Relaxed crystal structures

CrMnAs2 (P-3m1), relaxed in PBE:
{"group": "P-3m1", "cell": {"a": 3.664, "c": 5.506}, "sites": [["Cr", "1a", 0, 0, 0], ["Mn", "1b", 0, 0, 0.5], ["As", "2d", "1/3", "2/3", 0.252]]}

CrNiAs (P4/nmm), relaxed in PBE:
{"group": "P4/nmm", "origin": 2, "cell": {"a": 3.613, "c": 6.184}, "sites": [["Ni", "2a", 0.75, 0.25, 0], ["Cr", "2c", 0.25, 0.25, 0.6545], ["As", "2c", 0.25, 0.25, 0.2587]]}
